Relaxed structures from a DFT study of C on O's site in HfZrO4 (P-1)

They can include metastable forms and reference structures, such as a clean host or a free molecule. Learned potentials proposed many of the starting structures, and made any amorphous part.

A periodic cell (CHf12O47Zr12, charge +4), relaxed in r2SCAN:
72
Lattice="-6.0065 5.1987 -5.2178 -6.0416 -5.2094 -5.2139 -3.3502 0.0228 10.493" pbc="T T T"
O -10.942 -1.092 -8.263
O -8.489 -0.813 -7.022
Zr -10.256 0.267 -6.529
Hf -7.388 -2.424 -6.322
Hf -7.384 2.869 -6.333
O -9.069 1.763 -6.039
O -10.956 -1.287 -5.345
O -6.299 1.209 -5.158
O -6.31 -3.909 -5.121
O -11.392 1.3 -5.036
O -8.14 -1.736 -4.434
O -8.11 3.477 -4.425
Hf -9.851 -2.814 -4.14
Hf -9.84 2.438 -4.08
Zr -7.033 -0.223 -3.689
Zr -12.065 -0.201 -3.633
O -8.698 0.901 -3.388
O -10.468 -1.362 -2.709
O -5.401 -1.245 -2.724
O -5.574 -3.79 -2.523
O -5.841 1.542 -2.514
O -10.983 1.359 -2.422
O -7.696 -0.882 -1.774
O -2.532 -0.816 -1.784
O -7.408 4.344 -1.844
O -12.782 -0.92 -1.741
Zr -14.503 0.222 -1.466
Zr -9.415 0.21 -1.48
Zr -4.264 0.252 -1.525
Hf -6.462 -2.353 -1.072
Hf -6.564 2.733 -0.932
O -8.141 -3.512 -0.775
O -3.074 1.775 -0.82
O -8.244 1.739 -0.734
O -4.903 -1.266 -0.103
O -10.132 -1.307 -0.035
O -5.389 1.271 0.137
O -10.502 1.278 0.194
O -7.237 -1.714 0.799
O -12.613 -1.416 0.884
O -7.24 3.487 0.878
Hf -8.911 -2.844 1.099
Hf -8.947 2.438 1.166
Zr -0.975 -0.172 1.449
Zr -6.032 -0.239 1.546
C -13.223 -0.555 1.647
Zr -10.897 -0.149 1.633
O -2.617 0.894 1.795
O -7.75 -4.29 1.89
O -7.761 0.89 1.856
O -9.514 -1.348 2.543
O -4.422 -1.337 2.538
O -9.591 3.88 2.545
O -10.089 -3.824 2.746
O -4.895 1.348 2.732
O -10.07 1.378 2.768
O -6.748 -0.914 3.491
Zr -8.416 0.218 3.742
Zr -3.307 0.2 3.731
Hf -5.505 2.772 4.055
Hf -5.581 -2.411 4.213
O -7.228 1.739 4.501
O -7.262 -3.554 4.62
O -4.013 -1.271 5.146
O -9.158 3.911 5.135
O -9.148 -1.285 5.157
O -4.468 1.295 5.331
O -6.314 -1.813 6.174
Hf -8.151 -2.639 6.299
Hf -8.174 2.24 6.263
Zr -5.141 -0.181 6.777
O -6.878 0.933 7.033

A periodic cell (CHf12O47Zr12, charge +4), relaxed in r2SCAN:
72
Lattice="-6.0065 5.1987 -5.2178 -6.0416 -5.2094 -5.2139 -3.3502 0.0228 10.493" pbc="T T T"
O -8.566 -0.872 -7.087
Zr -10.371 -0.038 -6.683
O -9.105 1.852 -6.719
Hf -7.404 -2.452 -6.315
Hf -7.215 2.996 -6.212
O -10.968 -1.356 -5.294
O -6.292 1.276 -5.211
O -6.318 -3.911 -5.134
O -11.213 1.25 -5.122
O -8.141 -1.745 -4.455
O -8.138 3.413 -4.45
Hf -9.838 -2.853 -4.121
Hf -9.896 2.45 -3.988
Zr -12.037 -0.245 -3.66
Zr -6.972 -0.221 -3.709
O -8.689 0.87 -3.501
O -10.463 -1.382 -2.721
O -5.352 -1.368 -2.696
O -5.288 3.809 -2.706
O -5.639 -3.94 -2.59
O -5.832 1.327 -2.541
O -10.962 1.35 -2.447
O -12.766 -0.926 -1.789
O -7.647 -0.921 -1.813
O -7.616 4.288 -1.818
O -2.427 -0.784 -1.738
Zr -14.451 0.237 -1.466
Zr -9.369 0.162 -1.528
Zr -4.244 0.191 -1.512
Hf -6.431 -2.4 -1.071
Hf -6.484 2.739 -1.101
O -8.086 -3.557 -0.752
O -8.19 1.713 -0.82
O -3.099 1.762 -0.835
O -9.999 -1.372 -0.128
O -4.865 -1.312 -0.074
O -10.466 1.189 0.136
O -5.407 1.235 0.121
O -12.398 -1.707 0.816
O -7.203 -1.726 0.793
O -7.216 3.47 0.785
Hf -8.886 2.44 1.028
Hf -8.89 -2.863 1.095
Zr -11.058 -0.401 1.427
Zr -6.061 -0.211 1.539
Zr -0.913 -0.202 1.533
O -2.613 0.877 1.82
O -7.682 -4.267 1.903
O -7.932 0.858 1.903
O -9.584 -1.347 2.53
O -4.491 -1.346 2.559
O -9.491 3.802 2.582
O -10.036 -3.854 2.749
O -4.949 1.321 2.735
C -11.932 1.435 2.669
O -10.588 1.507 2.686
O -6.769 -0.949 3.523
Zr -3.336 0.209 3.736
Zr -8.39 0.146 3.793
Hf -5.563 2.769 4.122
Hf -5.564 -2.459 4.245
O -7.27 1.703 4.473
O -7.209 -3.619 4.683
O -9.134 -1.305 5.184
O -4.025 -1.311 5.156
O -9.073 3.992 5.227
O -4.433 1.256 5.353
O -6.305 -1.825 6.189
Hf -8.146 -2.705 6.322
Hf -8.029 2.336 6.344
Zr -5.113 -0.204 6.8
O -6.861 0.848 7.041

A periodic cell (CHf12O47Zr12, charge +4), relaxed in r2SCAN:
72
Lattice="-6.0065 5.1987 -5.2178 -6.0416 -5.2094 -5.2139 -3.3502 0.0228 10.493" pbc="T T T"
O -8.593 -0.856 -7.061
Zr -10.34 0.107 -6.6
Hf -7.427 -2.417 -6.304
Hf -7.393 2.782 -6.317
O -9.12 1.712 -6.093
O -10.989 -1.312 -5.268
O -6.25 -3.922 -5.155
O -11.42 1.255 -5.074
O -6.266 1.272 -5.123
O -8.121 -1.733 -4.441
O -8.113 3.434 -4.432
Hf -9.829 2.388 -4.168
Hf -9.841 -2.823 -4.099
Hf -4.962 -2.688 -4.095
Zr -6.957 -0.167 -3.71
Zr -12.077 -0.219 -3.621
O -8.671 0.864 -3.444
O -10.488 -1.356 -2.684
O -5.392 -1.323 -2.687
O -5.31 3.86 -2.69
O -5.665 -3.875 -2.543
O -10.928 1.376 -2.477
O -5.855 1.369 -2.484
O -7.67 -0.913 -1.805
O -2.501 -0.841 -1.777
O -7.651 4.29 -1.802
O -12.793 -0.898 -1.729
Zr -9.342 0.148 -1.555
Zr -4.256 0.213 -1.504
Zr -14.532 0.132 -1.447
Hf -6.521 2.785 -1.052
Hf -6.462 -2.385 -1.033
O -3.089 1.76 -0.821
O -8.122 -3.519 -0.704
O -8.334 1.74 -0.719
O -4.904 -1.278 -0.109
O -10.004 -1.231 -0.042
O -5.395 1.285 0.14
O -10.784 1.369 0.243
O -7.218 -1.693 0.814
C -12.134 1.571 0.77
O -7.273 3.515 0.84
O -12.372 -1.711 0.887
Hf -8.891 -2.819 1.147
Hf -8.91 2.425 1.18
Zr -0.925 -0.274 1.522
Zr -6.032 -0.176 1.526
Zr -11.062 -0.351 1.611
O -2.57 0.931 1.836
O -7.757 0.906 1.86
O -7.7 -4.197 2.028
O -4.42 -1.313 2.47
O -9.553 -1.408 2.611
O -9.535 3.877 2.577
O -10.117 -3.889 2.762
O -10.07 1.348 2.76
O -4.917 1.36 2.768
O -6.777 -0.919 3.505
Zr -3.321 0.272 3.736
Zr -8.472 0.274 3.764
Hf -5.452 -2.286 3.973
Hf -5.559 2.81 4.194
O -7.273 1.755 4.476
O -7.018 -3.631 4.841
O -9.14 -1.271 5.187
O -4.123 -1.242 5.153
O -9.138 3.911 5.187
O -4.438 1.328 5.388
O -6.234 -2.238 6.358
Hf -8.055 2.402 6.367
Zr -5.109 -0.127 6.846
O -6.925 0.772 6.986

A periodic cell (CHf24O95Zr24, charge +1, atomic moments summing to 0.6 μB), relaxed in r2SCAN:
144
Lattice="4.2063 -10.4216 -5.2528 -4.2767 -10.3946 5.2606 -6.9153 -0.0147 -10.4522" pbc="T T T"
Zr -3.59 -10.657 -14.198
O -2.441 -9.048 -12.969
O -4.3 -11.303 -12.273
O -4.345 -6.103 -12.259
Zr -0.964 -10.261 -11.972
Hf -3.165 -12.836 -11.56
Hf -3.161 -7.596 -11.533
O -4.867 -13.922 -11.26
O -4.855 -8.699 -11.256
O -6.762 -16.893 -10.593
O -6.714 -11.706 -10.562
O -1.587 -11.704 -10.594
O -6.705 -6.515 -10.556
O -6.693 -1.323 -10.563
O -2.053 -9.165 -10.356
O -3.975 -17.339 -9.658
O -3.905 -12.173 -9.663
O -3.891 -6.97 -9.647
Hf -5.633 -13.234 -9.363
Hf -5.615 -8.038 -9.357
Hf -0.485 -8.043 -9.408
Hf -5.571 -2.853 -9.371
Hf -5.807 -18.303 -9.315
Zr -7.916 -15.803 -8.919
Zr -2.742 -15.85 -8.933
Zr -2.713 -10.654 -8.941
Zr -7.841 -10.639 -8.9
Zr -7.828 -5.465 -8.923
Zr -2.685 -5.45 -8.942
O -4.442 -9.553 -8.662
O 0.683 -9.557 -8.706
O -4.441 -4.387 -8.668
O -4.462 -14.739 -8.645
O -6.266 -11.764 -7.951
O -1.121 -11.792 -7.981
O -1.101 -6.59 -7.978
O -6.201 -1.362 -7.965
O -6.334 -16.911 -7.903
O -6.246 -6.576 -7.929
O -6.773 -14.257 -7.72
O -1.628 -14.282 -7.733
O -6.74 -9.056 -7.69
O -1.609 -9.075 -7.745
O -6.733 -3.868 -7.711
O 1.694 -11.314 -7.06
O -3.458 -16.505 -7.026
O -8.597 -11.346 -7.01
O -3.417 -11.305 -7.029
O -8.612 -6.226 -7.021
O -3.401 -6.09 -7.017
Zr -0.036 -10.209 -6.768
Zr -5.178 -15.39 -6.727
Zr -5.129 -10.193 -6.747
Zr -5.129 -4.993 -6.745
Hf -2.289 -18.034 -6.34
Hf -7.402 -12.832 -6.299
Hf -2.251 -12.82 -6.318
Hf -7.317 -7.587 -6.26
Hf -2.223 -7.608 -6.327
O -4.035 -19.096 -6.12
O 1.157 -8.686 -6.062
O -3.961 -3.448 -6.062
O -9.129 -13.895 -6.01
O -3.967 -13.89 -6.026
O -3.929 -8.678 -6.039
O -8.863 -9.016 -5.601
O -0.716 -16.92 -5.362
O -0.681 -11.708 -5.353
O -0.661 -6.486 -5.351
O -5.849 -16.91 -5.323
O -5.795 -11.711 -5.344
O -5.82 -6.5 -5.33
O -6.288 -14.361 -5.103
O -1.168 -14.356 -5.118
O -6.196 -9.135 -5.113
O -1.145 -9.144 -5.118
O -6.265 -3.935 -5.1
O -1.154 -3.915 -5.137
O -3.003 -1.725 -4.468
O -3.039 -17.386 -4.442
O -8.073 -12.276 -4.378
O -3.001 -12.164 -4.42
O 2.117 -12.156 -4.436
O 2.141 -6.956 -4.447
O -2.981 -6.945 -4.43
C -8.72 -9.586 -4.262
Hf -4.714 -13.25 -4.126
Hf 0.398 -13.245 -4.145
Hf -4.675 -8.03 -4.123
Hf 0.419 -8.032 -4.149
Hf -4.694 -2.834 -4.134
Zr -6.855 -10.68 -3.778
Zr -1.845 -15.86 -3.726
Zr -1.807 -10.648 -3.713
Zr -1.794 -5.43 -3.719
O -3.568 -14.76 -3.428
O 1.582 -14.748 -3.423
O -3.528 -9.537 -3.416
O 1.612 -9.529 -3.441
O -3.528 -4.333 -3.434
O -0.27 -16.985 -2.748
O -5.309 -11.819 -2.68
O -0.221 -11.778 -2.734
O -5.358 -6.578 -2.722
O -0.219 -6.569 -2.735
O -0.765 -19.485 -2.507
O -5.885 -14.276 -2.483
O -0.74 -14.269 -2.502
O -5.849 -9.077 -2.498
O -0.703 -9.065 -2.497
O -0.722 -3.844 -2.507
O -7.701 -11.226 -1.869
O -2.572 -16.49 -1.804
O -2.53 -11.293 -1.8
O -2.533 -6.105 -1.809
Zr -4.293 -15.384 -1.501
Zr 0.833 -15.396 -1.536
Zr -4.261 -10.201 -1.506
Zr 0.87 -10.198 -1.522
Zr -4.256 -5.001 -1.509
Zr 0.849 -4.992 -1.514
Hf -1.422 -18.007 -1.11
Hf -6.518 -12.774 -1.094
Hf -1.37 -12.793 -1.083
Hf -1.357 -7.604 -1.083
Hf -1.356 -2.408 -1.081
O -3.087 -13.875 -0.785
O -3.046 -8.719 -0.75
O -3.058 -3.483 -0.787
O -4.949 -11.678 -0.087
O -0.316 -19.509 0.075
O -0.288 -14.326 0.119
O -5.397 -9.13 0.127
O -0.259 -9.136 0.13
O -0.256 -3.945 0.119
O -2.152 -12.094 0.803
O -2.129 -6.918 0.785
Hf -3.859 -13.204 1.092
Hf -3.827 -8.018 1.108
Zr -6.076 -10.621 1.536
O -2.699 -14.709 1.82
O -2.585 -9.407 1.979
O -4.465 -11.743 2.53
Zr -3.423 -10.247 3.737

A periodic cell (CHf12O47Zr12, charge +3, atomic moments summing to 0.6 μB), relaxed in r2SCAN:
72
Lattice="-6.0065 5.1987 -5.2178 -6.0416 -5.2094 -5.2139 -3.3502 0.0228 10.493" pbc="T T T"
O -10.989 -1.055 -8.242
O -8.48 -0.831 -7.005
Zr -10.248 0.215 -6.572
Hf -7.372 -2.419 -6.313
Hf -7.39 2.851 -6.33
O -9.076 1.744 -6.052
O -10.961 -1.305 -5.342
O -6.331 -3.914 -5.127
O -6.259 1.227 -5.125
O -11.385 1.284 -5.045
O -8.134 -1.726 -4.423
O -8.111 3.472 -4.422
Hf -9.831 -2.827 -4.135
Hf -9.831 2.417 -4.093
Zr -12.068 -0.21 -3.65
Zr -6.992 -0.228 -3.692
O -8.674 0.9 -3.378
O -10.46 -1.364 -2.711
O -5.375 -1.265 -2.731
O -5.635 -3.789 -2.496
O -5.818 1.548 -2.507
O -10.973 1.351 -2.427
O -12.776 -0.912 -1.765
O -7.674 -0.88 -1.769
O -2.531 -0.827 -1.79
O -7.441 4.324 -1.833
Zr -14.493 0.212 -1.454
Zr -9.409 0.199 -1.48
Zr -4.253 0.248 -1.521
Hf -6.451 -2.364 -1.069
Hf -6.559 2.734 -0.935
O -8.148 -3.504 -0.771
O -3.062 1.762 -0.807
O -8.232 1.713 -0.72
O -4.902 -1.272 -0.102
O -10.13 -1.323 -0.031
O -5.384 1.263 0.143
O -10.517 1.26 0.196
O -7.231 -1.725 0.826
O -12.635 -1.272 0.862
O -7.244 3.47 0.876
Hf -8.917 -2.851 1.11
Hf -8.958 2.414 1.17
C -13.401 -0.3 1.455
Zr -0.941 -0.192 1.453
Zr -10.951 -0.194 1.647
Zr -6.033 -0.239 1.554
O -2.602 0.891 1.815
O -7.769 -4.325 1.862
O -7.754 0.896 1.884
O -4.424 -1.35 2.531
O -9.595 3.868 2.539
O -9.511 -1.353 2.555
O -4.891 1.354 2.74
O -10.087 -3.836 2.75
O -10.077 1.366 2.782
O -6.716 -0.863 3.521
Zr -3.3 0.199 3.735
Zr -8.418 0.223 3.773
Hf -5.51 2.787 4.067
Hf -5.577 -2.41 4.204
O -7.31 -3.458 4.501
O -7.224 1.769 4.52
O -4.006 -1.279 5.146
O -9.183 3.897 5.115
O -9.127 -1.299 5.176
O -4.474 1.288 5.338
O -6.302 -1.859 6.189
Hf -8.13 -2.726 6.306
Hf -8.123 2.313 6.29
Zr -5.143 -0.196 6.773
O -6.859 0.948 7.043

A periodic cell (CHf12O47Zr12, charge +3, atomic moments summing to 0.7 μB), relaxed in r2SCAN:
72
Lattice="-6.0065 5.1987 -5.2178 -6.0416 -5.2094 -5.2139 -3.3502 0.0228 10.493" pbc="T T T"
O -8.57 -0.911 -7.16
Zr -10.306 0.119 -6.666
Hf -7.382 -2.421 -6.315
Hf -7.425 2.794 -6.319
O -9.096 1.665 -6.088
O -10.934 -1.295 -5.306
O -6.271 -3.906 -5.161
O -11.391 1.265 -5.055
O -6.248 1.256 -5.08
O -8.154 -1.69 -4.489
O -8.157 3.469 -4.456
Hf -9.828 -2.828 -4.123
Hf -4.831 -2.758 -4.085
Hf -9.841 2.377 -4.108
Hf -4.804 2.38 -4.108
Zr -6.97 -0.231 -3.682
Zr -12.055 -0.221 -3.644
O -8.652 0.901 -3.37
O -10.475 -1.353 -2.697
O -5.378 -1.343 -2.692
O -5.341 3.848 -2.711
O -5.724 -3.863 -2.487
O -5.844 1.351 -2.489
O -10.952 1.329 -2.398
O -12.892 -1.069 -1.902
O -7.666 4.266 -1.856
O -7.71 -0.975 -1.819
O -2.562 -0.899 -1.839
Zr -14.603 0.095 -1.532
Zr -9.348 0.207 -1.47
Zr -4.261 0.233 -1.488
Hf -6.479 2.813 -1.074
Hf -6.471 -2.397 -1.034
O -3.04 1.718 -0.782
O -8.124 -3.576 -0.679
O -8.122 1.675 -0.723
O -13.062 1.132 -0.317
O -4.918 -1.293 -0.087
O -10.127 -1.329 -0.02
O -10.396 1.282 0.205
O -5.363 1.275 0.151
O -12.713 -0.958 0.724
O -7.263 3.583 0.737
O -7.281 -1.668 0.792
C -13.022 0.383 0.881
Hf -8.922 -2.865 1.138
Hf -8.853 2.406 1.141
Zr -6.027 -0.248 1.549
Zr -0.93 -0.234 1.494
Zr -10.88 -0.191 1.641
O -2.575 0.942 1.852
O -7.674 -4.175 2.045
O -7.692 0.939 1.952
O -4.458 -1.375 2.531
O -9.611 3.85 2.513
O -9.492 -1.397 2.603
O -10.113 -3.888 2.743
O -10.024 1.334 2.819
O -4.915 1.352 2.755
O -6.77 -0.996 3.507
Zr -3.328 0.215 3.735
Zr -8.384 0.246 3.835
Hf -5.532 2.801 4.073
Hf -5.495 -2.411 4.217
O -7.205 1.772 4.613
O -4.046 -1.287 5.134
O -9.21 3.895 5.147
O -9.12 -1.306 5.192
O -4.482 1.29 5.365
O -6.386 -1.84 6.085
Zr -5.212 -0.204 6.755
O -6.85 1.011 7.098

A periodic cell (CHf12O47Zr12, charge +6), relaxed in HSE06:
72
Lattice="-6.0065 5.1987 -5.2178 -6.0416 -5.2094 -5.2139 -3.3502 0.0228 10.493" pbc="T T T"
O -8.585 -0.796 -7.256
Zr -10.316 0.12 -6.608
Hf -7.47 -2.312 -6.317
Hf -7.434 2.821 -6.302
O -9.094 1.685 -6.072
O -10.967 -1.255 -5.27
O -6.319 -3.796 -5.229
O -11.405 1.276 -5.07
O -6.26 1.326 -5.089
O -8.218 -1.581 -4.523
O -8.128 3.517 -4.452
Hf -9.835 -2.801 -4.114
Hf -4.903 -2.59 -4.145
Hf -9.822 2.433 -4.132
Hf -4.835 2.387 -4.091
Zr -12.042 -0.112 -3.676
Zr -7.023 -0.146 -3.675
O -8.688 0.941 -3.336
O -10.61 -1.341 -2.664
O -5.438 -1.293 -2.707
O -5.294 3.876 -2.709
O -5.543 -3.883 -2.601
O -5.864 1.376 -2.476
O -11 1.338 -2.408
O -2.576 -0.858 -1.872
O -7.753 -0.949 -1.833
O -7.602 4.301 -1.84
Zr -9.362 0.227 -1.468
Zr -4.268 0.258 -1.495
O -12.781 -0.783 -1.447
Hf -6.481 -2.358 -1.057
Hf -6.47 2.804 -1.032
O -3.096 1.783 -0.81
O -8.101 -3.578 -0.674
O -8.167 1.73 -0.71
C -12.83 -0.249 -0.278
O -13.199 0.964 -0.185
O -4.919 -1.258 -0.114
O -10.078 -1.334 -0.005
O -10.463 1.265 0.187
O -5.37 1.29 0.158
O -12.569 -0.979 0.729
O -7.237 -1.675 0.783
O -7.228 3.595 0.915
Hf -8.889 -2.829 1.106
Hf -8.865 2.439 1.138
Zr -6.03 -0.219 1.534
Zr -0.9 -0.197 1.515
Zr -10.761 -0.164 1.683
O -7.703 0.928 1.93
O -2.5 1 1.864
O -7.737 -4.201 2.122
O -4.434 -1.344 2.522
O -9.654 3.92 2.509
O -9.453 -1.342 2.611
O -10.264 -3.782 2.66
O -4.849 1.303 2.727
O -9.996 1.383 2.805
O -6.749 -0.929 3.509
Zr -8.929 -4.939 3.617
Zr -3.255 0.193 3.707
Zr -8.349 0.305 3.821
Hf -5.437 -2.341 4.147
Hf -5.401 2.628 4.112
O -7.212 1.874 4.561
O -4.03 -1.267 5.134
O -9.182 4.019 5.142
O -9.18 -1.185 5.182
O -4.455 1.261 5.326
O -6.406 -1.891 6.019
Zr -5.29 -0.216 6.715
O -6.916 0.957 7.032

A periodic cell (CHf12O47Zr12, charge +5, net moment 1 μB), relaxed in HSE06:
72
Lattice="-6.0065 5.1987 -5.2178 -6.0416 -5.2094 -5.2139 -3.3502 0.0228 10.493" pbc="T T T"
O -8.599 -0.798 -7.242
Zr -10.319 0.117 -6.602
Hf -7.465 -2.319 -6.343
Hf -7.439 2.813 -6.307
O -9.106 1.679 -6.063
O -10.958 -1.26 -5.265
O -6.32 -3.821 -5.209
O -11.417 1.269 -5.054
O -6.257 1.314 -5.097
O -8.202 -1.593 -4.525
O -8.148 3.517 -4.448
Hf -4.887 -2.613 -4.163
Hf -9.826 -2.805 -4.115
Hf -9.833 2.427 -4.123
Hf -4.811 2.412 -4.109
Zr -7.011 -0.153 -3.68
Zr -12.047 -0.13 -3.64
O -8.679 0.939 -3.339
O -10.578 -1.352 -2.669
O -5.433 -1.3 -2.722
O -5.327 3.869 -2.685
O -5.537 -3.884 -2.6
O -5.856 1.368 -2.481
O -10.982 1.34 -2.401
O -2.584 -0.867 -1.867
O -7.747 -0.946 -1.835
O -7.631 4.294 -1.833
O -12.797 -0.799 -1.491
Zr -9.359 0.236 -1.467
Zr -4.27 0.261 -1.504
Hf -6.483 -2.36 -1.058
Hf -6.469 2.805 -1.036
O -3.088 1.774 -0.807
O -8.111 -3.572 -0.679
O -8.145 1.716 -0.705
C -12.584 -0.168 -0.291
O -13.144 1.071 -0.251
O -4.926 -1.261 -0.114
O -10.078 -1.337 -0.023
O -10.407 1.323 0.196
O -5.364 1.285 0.159
O -7.252 -1.667 0.775
O -12.696 -0.99 0.768
O -7.223 3.596 0.9
Hf -8.899 -2.835 1.124
Hf -8.869 2.442 1.155
Zr -6.034 -0.227 1.54
Zr -0.912 -0.211 1.52
Zr -10.859 -0.172 1.587
O -7.691 0.945 1.938
O -2.509 0.992 1.871
O -7.725 -4.201 2.102
O -4.455 -1.343 2.527
O -9.629 3.917 2.537
O -9.513 -1.325 2.561
O -10.204 -3.809 2.7
O -4.864 1.305 2.733
O -10.038 1.365 2.784
O -6.792 -0.958 3.49
Zr -8.828 -4.967 3.685
Zr -3.276 0.199 3.721
Zr -8.396 0.297 3.793
Hf -5.431 2.651 4.098
Hf -5.477 -2.356 4.173
O -7.222 1.839 4.549
O -4.048 -1.248 5.142
O -9.178 -1.21 5.159
O -9.218 3.992 5.156
O -4.468 1.286 5.34
O -6.403 -1.843 6.045
Zr -5.257 -0.199 6.746
O -6.881 0.994 7.052

A periodic cell (CHf12O47Zr12, charge +4), relaxed in HSE06:
72
Lattice="-6.0065 5.1987 -5.2178 -6.0416 -5.2094 -5.2139 -3.3502 0.0228 10.493" pbc="T T T"
O -8.59 -0.756 -7.076
O -9.094 1.92 -6.851
Zr -10.407 0.019 -6.733
Hf -7.478 -2.371 -6.357
O -10.989 -1.307 -5.313
O -6.419 -3.954 -5.172
O -11.199 1.261 -5.16
O -6.268 1.284 -5.139
O -8.117 3.337 -4.504
O -8.112 -1.76 -4.435
Hf -5.068 -2.786 -4.221
Hf -9.846 -2.831 -4.112
Hf -9.879 2.46 -4.022
Zr -12.066 -0.243 -3.668
Zr -6.973 -0.173 -3.695
O -8.699 0.861 -3.487
O -10.497 -1.361 -2.715
O -5.393 -1.368 -2.719
O -5.34 3.842 -2.709
O -5.795 -3.939 -2.591
O -5.808 1.327 -2.508
O -10.965 1.352 -2.471
O -12.764 -0.859 -1.76
O -7.674 -0.891 -1.809
O -7.699 4.244 -1.847
O -2.352 -0.669 -1.649
Zr -14.45 0.245 -1.458
Zr -9.374 0.171 -1.519
Zr -4.22 0.181 -1.503
Hf -6.461 -2.38 -1.075
Hf -6.505 2.742 -1.069
O -3.168 1.842 -0.897
O -8.117 -3.555 -0.755
O -8.229 1.709 -0.781
O -10.005 -1.293 -0.09
O -4.851 -1.297 -0.099
O -10.518 1.225 0.134
O -5.383 1.238 0.145
O -7.171 -1.718 0.799
O -7.259 3.516 0.798
O -12.355 -1.677 0.891
Hf -8.885 -2.806 1.101
Hf -8.927 2.383 1.113
Zr -11.046 -0.266 1.519
Zr -1.004 -0.291 1.505
Zr -6.034 -0.195 1.566
O -2.662 0.831 1.801
O -7.68 -4.236 1.935
O -7.726 0.878 1.862
C -12.433 1.852 2.346
O -9.603 -1.328 2.52
O -4.475 -1.359 2.568
O -9.477 3.9 2.573
O -10.045 -3.822 2.74
O -10.02 1.38 2.735
O -4.921 1.33 2.783
O -6.787 -0.942 3.56
Zr -8.45 0.244 3.746
Zr -3.366 0.215 3.754
Hf -5.573 -2.484 4.141
Hf -5.562 2.811 4.168
Hf -10.514 2.922 4.161
O -7.29 1.762 4.473
O -7.283 -3.497 4.714
O -9.192 -1.253 5.144
O -4.241 -1.294 5.236
O -9.075 3.977 5.205
O -4.423 1.291 5.384
Hf -8.013 2.365 6.365
O -6.218 -2.278 6.849
Zr -5.052 -0.088 6.902
O -6.888 0.725 6.985

A periodic cell (CHf12O47Zr12, charge +3, net moment 1 μB), relaxed in HSE06:
72
Lattice="-6.0065 5.1987 -5.2178 -6.0416 -5.2094 -5.2139 -3.3502 0.0228 10.493" pbc="T T T"
O -8.593 -0.775 -7.059
O -9.099 1.886 -6.943
Zr -10.395 0.075 -6.74
Hf -7.443 -2.374 -6.335
O -10.974 -1.284 -5.318
O -6.4 -3.958 -5.15
O -11.205 1.277 -5.136
O -6.278 1.281 -5.127
O -8.143 3.336 -4.519
O -8.113 -1.75 -4.424
Hf -5.006 -2.804 -4.157
Hf -9.846 -2.825 -4.113
Hf -9.888 2.463 -4.001
Zr -12.065 -0.236 -3.66
Zr -6.965 -0.178 -3.694
O -8.699 0.866 -3.47
O -10.494 -1.352 -2.711
O -5.392 -1.355 -2.7
O -5.333 3.873 -2.723
O -5.845 -3.923 -2.557
O -5.808 1.346 -2.502
O -10.977 1.356 -2.441
O -7.699 4.247 -1.855
O -12.777 -0.867 -1.765
O -7.673 -0.886 -1.8
O -2.389 -0.702 -1.691
Zr -14.48 0.231 -1.455
Zr -9.372 0.181 -1.5
Zr -4.226 0.194 -1.501
Hf -6.466 -2.374 -1.061
Hf -6.489 2.768 -1.07
O -3.142 1.827 -0.877
O -8.131 -3.541 -0.751
O -8.202 1.71 -0.775
O -10.005 -1.29 -0.085
O -4.86 -1.285 -0.082
O -10.481 1.228 0.142
O -5.378 1.25 0.147
O -7.178 -1.726 0.823
O -7.242 3.513 0.802
O -12.365 -1.657 0.886
Hf -8.907 -2.809 1.116
Hf -8.91 2.376 1.126
Zr -1.002 -0.29 1.485
Zr -11.059 -0.235 1.552
Zr -6.023 -0.197 1.575
O -2.668 0.827 1.795
O -7.705 -4.261 1.914
O -7.7 0.875 1.867
C -12.42 1.749 2.181
O -9.595 -1.334 2.545
O -4.473 -1.357 2.583
O -9.505 3.881 2.564
O -10.066 -3.839 2.746
O -4.917 1.339 2.788
O -9.955 1.367 2.76
O -6.764 -0.927 3.578
Zr -8.441 0.237 3.771
Zr -3.369 0.217 3.761
Hf -10.574 2.88 4.125
Hf -5.589 -2.486 4.205
Hf -5.56 2.825 4.176
O -7.284 1.763 4.482
O -7.314 -3.511 4.654
O -4.184 -1.278 5.217
O -9.173 -1.248 5.166
O -9.108 3.959 5.186
O -4.441 1.292 5.389
Hf -8.023 2.384 6.356
O -6.213 -2.273 6.664
Zr -5.076 -0.128 6.878
O -6.892 0.752 6.993
